Relaxed surfaces of KCr3Ir2S8 (C2/m)

Miller indices refer to the conventional cell with roughly a = 17.9 Å, b = 3.5 Å, c = 8.6 Å, beta = 104.6°. A slab's termination, or an adsorbate's site, needn't be the most stable one. Unless it was free, the lattice is the bulk crystal's, which may come from another functional.

A (20-1) slab (12 Cr, 8 Ir, 4 K and 32 S atoms, net moment 12 μB), relaxed in r2SCAN with the first 18 atoms held:
56
Lattice="7.0639 0 0 1.766 10.6829 0 0 0 29.334" pbc="T T F"
S 3.532 3.774 12.143
S 7.064 3.774 12.143
S 1.766 0.975 13.425
S 5.298 0.975 13.425
Cr 1.766 9.786 13.568
Cr 5.298 9.786 13.568
S 3.532 8.234 13.677
S 7.064 8.234 13.677
K 1.766 5.662 14.667
K 5.298 5.662 14.667
S 3.532 3.108 15.732
S 7.064 3.108 15.732
Cr 1.766 1.555 15.76
Cr 5.298 1.555 15.76
S 1.766 10.381 15.913
S 5.298 10.381 15.913
S 3.532 7.622 17.222
S 7.064 7.622 17.222
K 7.06 0.057 8.289
S 3.524 8.022 8.772
S 7.072 8.019 8.771
S 7.059 4.667 8.95
Cr 5.295 6.472 8.948
S 3.536 4.677 8.95
Cr 1.769 6.464 8.961
S 1.768 1.976 10.327
S 5.296 1.977 10.328
Ir 1.766 4.288 10.713
Ir 5.298 4.287 10.714
S 1.766 6.617 11.233
S 5.298 6.618 11.222
S 1.766 9.802 11.206
S 5.298 9.809 11.185
Cr 3.537 8.211 11.266
Cr 7.059 8.211 11.265
Ir 3.532 1.449 11.793
Ir 7.064 1.457 11.798
Ir 3.532 9.941 17.566
Ir 7.064 9.933 17.56
S 1.765 4.801 18.049
S 5.297 4.801 18.04
S 1.765 1.601 18.133
S 5.298 1.607 18.12
Cr 3.527 3.202 18.167
Cr 7.067 3.203 18.168
Ir 1.766 7.113 18.652
Ir 5.298 7.112 18.652
S 1.769 9.425 19.035
S 5.295 9.425 19.036
Cr 1.768 4.875 20.322
Cr 5.294 4.882 20.312
S 3.527 6.662 20.392
S 7.068 6.673 20.393
S 3.537 3.34 20.618
S 7.056 3.344 20.619
K 5.3 0.643 21.051

A (010) slab (18 Cr, 12 Ir, 6 K and 48 S atoms, net moment 18 μB), relaxed in r2SCAN with the first 28 atoms held:
84
Lattice="8.5084 0 0 4.0377 17.2942 0 0 0 24.3899" pbc="T T F"
K 8.514 0.027 11.312
S 5.198 1.274 11.312
Cr 3.301 2.709 11.312
Ir 6.098 3.516 11.312
S 1.752 4.55 11.312
S 7.195 5.587 11.312
S 3.966 7.173 11.312
Cr 2.031 8.607 11.312
S 8.64 10.116 11.312
S 5.343 11.684 11.312
S 10.789 12.769 11.312
Ir 6.443 13.763 11.312
Cr 9.24 14.628 11.312
S 7.295 16.008 11.312
S 2.367 1.469 13.078
S 7.578 3.037 13.078
S 4.516 4.122 13.078
Ir 8.678 5.116 13.078
Cr 2.967 5.981 13.078
S 9.531 7.361 13.078
K 6.278 8.674 13.078
S 2.963 9.921 13.078
Cr 9.574 11.356 13.078
Ir 3.862 12.163 13.078
S 8.025 13.197 13.078
S 4.96 14.234 13.078
S 10.239 15.82 13.078
Cr 8.304 17.254 13.078
S 5.066 1.434 7.517
S 7.409 15.849 7.54
K 0.037 0.023 7.58
S 3.81 7.196 7.631
S 8.87 10.042 7.607
S 7.313 5.357 7.669
S 5.241 11.881 7.692
Ir 6.004 3.609 7.95
S 1.886 4.502 7.897
S 10.654 12.827 7.901
Ir 6.52 13.656 7.949
Cr 2.038 8.57 7.974
Cr 3.426 2.832 8.289
Cr 9.107 14.505 8.287
K 6.298 8.672 8.868
Cr 2.969 6.026 9.419
Cr 9.561 11.313 9.409
Cr 8.292 17.246 9.405
S 7.55 3.038 9.546
Ir 8.716 5.044 9.516
Ir 3.82 12.231 9.516
S 4.978 14.23 9.548
S 2.299 1.379 9.579
S 4.616 4.257 9.592
S 9.484 7.326 9.555
S 3.005 9.938 9.552
S 7.925 13.066 9.588
S 10.294 15.92 9.577
S 5.24 1.291 14.838
S 1.652 4.419 14.802
S 7.214 5.582 14.842
S 4.021 7.273 14.813
S 8.572 10.026 14.811
S 5.315 11.685 14.844
S 10.889 12.904 14.798
S 7.248 15.973 14.835
Ir 6.055 3.584 14.874
Ir 6.48 13.691 14.873
Cr 3.288 2.666 14.981
Cr 2.019 8.599 14.985
Cr 9.242 14.673 14.971
K 0.025 0.025 15.522
Cr 2.834 5.858 16.103
Cr 9.699 11.48 16.101
Ir 8.756 5.009 16.441
Ir 3.768 12.257 16.44
Cr 8.311 17.217 16.416
S 4.381 4.18 16.489
S 8.159 13.149 16.492
S 7.476 3.234 16.698
S 5.077 14.004 16.721
S 2.597 1.395 16.782
S 9.645 7.202 16.85
K 6.31 8.67 16.81
S 10.083 15.843 16.759
S 2.831 10.081 16.873

A (20-1) slab (6 Cr, 4 Ir, 2 K and 16 S atoms, net moment 5.3 μB), relaxed in r2SCAN with the first 9 atoms held:
28
Lattice="3.532 0 0 1.766 10.6829 0 0 0 28.2691" pbc="T T F"
S 1.766 0.975 12.36
Cr 1.766 9.786 12.503
S 3.532 8.234 12.612
K 1.766 5.662 13.602
Cr 1.766 1.555 14.695
S 3.532 3.108 14.667
S 1.766 10.381 14.848
S 3.532 7.622 16.157
Ir 3.532 9.943 16.485
S 3.532 7.956 7.779
S 3.532 4.632 7.964
Cr 1.766 6.438 8.003
S 1.766 1.994 9.283
Ir 1.766 4.304 9.66
S 1.766 9.832 10.132
Cr 3.532 8.239 10.208
S 1.766 6.636 10.256
Ir 3.532 1.471 10.738
S 3.532 3.792 11.128
S 1.766 4.822 16.922
S 1.766 1.629 17.048
Cr 3.532 3.24 17.094
Ir 1.766 7.109 17.602
S 1.766 9.43 17.966
Cr 1.766 4.858 19.262
S 3.532 6.647 19.336
S 3.532 3.296 19.601
K 1.766 0.685 19.853

A (40-1) slab (9 Cr, 6 Ir, 3 K and 24 S atoms, net moment 9 μB), relaxed in r2SCAN with the first 17 atoms held:
42
Lattice="3.532 0 0 1.766 17.125 0 0 0 28.1776" pbc="T T F"
S 3.532 1.706 11.757
S 3.532 15.752 11.805
S 1.766 4.651 12.076
Cr 3.532 6.119 12.741
S 1.766 7.619 13.307
S 1.766 13.582 13.57
S 3.532 10.53 13.659
Cr 3.532 15.344 14.176
K 1.766 2.419 14.827
Ir 1.766 9.488 14.814
S 1.766 16.777 14.775
Ir 3.532 12.523 14.892
S 3.532 5.172 14.955
Cr 1.766 6.637 15.479
S 3.532 8.408 16.101
S 1.766 11.487 16.053
S 3.532 14.432 16.372
S 1.766 11.988 7.927
Cr 3.532 13.265 8.683
S 1.766 14.913 9.019
S 3.532 3.816 9.199
S 1.766 0.77 9.362
Cr 1.766 5.415 9.928
S 3.532 6.946 10.379
K 1.766 9.807 10.477
Ir 1.766 16.832 10.493
Ir 1.766 2.735 10.643
S 3.532 12.491 10.823
Cr 1.766 14.002 11.191
Cr 1.766 15.89 17.03
S 1.766 0.284 17.552
S 3.532 3.228 17.921
S 1.766 6.251 17.87
Cr 3.532 8.054 18.466
K 3.532 12.038 18.752
Ir 1.766 2.202 18.991
Ir 3.532 5.19 19.099
S 1.766 9.296 19.278
S 1.766 15.015 19.343
Cr 3.532 16.574 19.667
S 1.766 4.205 20.307
S 3.532 1.067 20.4

A (30-2) slab (18 Cr, 12 Ir, 6 K and 48 S atoms, net moment 16.4 μB), relaxed in r2SCAN with the first 49 atoms held:
84
Lattice="3.532 0 0 0 38.3586 0 0 0 31.3162" pbc="T T F"
Cr 1.766 19.211 12.063
Cr 1.766 31.683 12.124
Ir 0 15.212 12.177
S 0 12.87 12.272
S 0 17.622 12.335
S 0 4.84 12.407
S 0 30.176 12.51
S 1.766 36.011 13.534
S 1.766 10.261 13.611
S 1.766 22.989 13.566
S 1.766 15.004 13.719
Ir 1.766 12.653 13.812
Cr 0 34.488 13.841
K 1.766 27.823 13.946
Cr 0 8.702 13.981
Cr 0 21.173 14.042
Ir 1.766 4.703 14.095
S 1.766 2.361 14.19
S 1.766 7.113 14.253
S 1.766 32.689 14.325
S 1.766 19.667 14.428
S 0 12.479 15.484
S 0 25.502 15.452
S 0 38.11 15.529
S 0 4.494 15.638
Ir 0 2.144 15.73
Cr 1.766 23.979 15.759
K 0 17.313 15.864
Cr 1.766 36.551 15.899
Cr 1.766 10.664 15.96
Ir 0 32.552 16.013
S 0 30.21 16.108
S 0 22.18 16.243
S 0 34.962 16.171
S 0 9.157 16.346
S 1.766 1.97 17.402
S 1.766 14.992 17.37
S 1.766 27.601 17.447
Ir 1.766 29.993 17.648
S 1.766 32.344 17.556
Cr 0 13.47 17.677
K 1.766 6.804 17.782
Cr 0 26.042 17.817
Cr 0 0.155 17.878
Ir 1.766 22.043 17.931
S 1.766 19.701 18.026
S 1.766 24.453 18.089
S 1.766 11.671 18.161
S 1.766 37.007 18.264
S 0 29.052 7.808
Cr 1.766 27.6 8.297
S 0 25.813 8.595
S 0 34.24 8.674
S 1.766 18.499 9.706
S 1.766 31.34 9.768
Ir 1.766 33.637 9.949
Cr 0 17.032 10.163
Cr 0 29.765 10.156
Ir 1.766 25.791 10.322
S 1.766 15.236 10.448
S 1.766 23.449 10.357
S 1.766 28.205 10.478
S 0 8.068 11.619
S 0 20.779 11.706
S 0 33.451 11.679
Ir 0 23.187 11.88
S 0 25.542 11.854
Cr 1.766 6.598 12.063
K 0 34.489 19.087
S 0 17.076 19.278
S 0 29.86 19.448
Ir 0 19.448 19.545
S 0 21.801 19.483
Cr 1.766 15.557 19.72
Cr 1.766 28.087 19.706
Ir 0 11.644 19.875
S 0 13.963 19.953
S 0 26.594 20.291
K 1.766 24.054 21.008
S 1.766 11.175 21.287
S 1.766 19.299 21.326
Cr 0 17.519 21.562
S 1.766 16.047 22.181
K 0 13.447 22.819
